Relaxed surfaces of PbAc2I2 (R-3m)

Miller indices refer to the conventional cell with roughly a = 4.9 Å, c = 34.8 Å. A slab's termination, or an adsorbate's site, needn't be the most stable one. Unless it was free, the lattice is the bulk crystal's, which may come from another functional.

A (0001) slab with H added as an adsorbate (Ac6HI6Pb3, net moment 1 μB), relaxed in r2SCAN with the first 9 atoms held:
16
Lattice="0 8.3719 0 -7.2503 4.186 0 0 0 23.503" pbc="T T F"
I 0 0 6.618
I -2.417 4.186 6.618
I -4.834 8.372 6.618
Ac -2.417 1.395 8.65
Ac -4.834 5.581 8.65
Ac 0 5.581 8.65
Pb -4.834 2.791 10.502
Pb 0 2.791 10.502
Pb -2.417 6.977 10.502
Ac 0.001 0.059 12.427
Ac -2.365 4.157 12.427
Ac -4.884 8.343 12.427
H 0.001 2.791 12.636
I -4.727 5.52 14.45
I 0 5.704 14.45
I -2.522 9.706 14.45

A (0001) slab with H added as an adsorbate (Ac6HI6Pb3), relaxed in r2SCAN with the first 9 atoms held:
16
Lattice="0 8.3719 0 -7.2503 4.186 0 0 0 23.503" pbc="T T F"
I 0 0 6.618
I -2.417 4.186 6.618
I -4.834 8.372 6.618
Ac -2.417 1.395 8.65
Ac -4.834 5.581 8.65
Ac 0 5.581 8.65
Pb -4.834 2.791 10.502
Pb 0 2.791 10.502
Pb -2.417 6.977 10.502
Ac -2.417 4.187 12.446
Ac -4.833 8.371 12.446
Ac -7.245 4.189 12.714
I -0.001 5.355 14.424
I -4.63 5.699 14.419
I -2.614 9.88 14.424
H -7.211 4.211 14.891
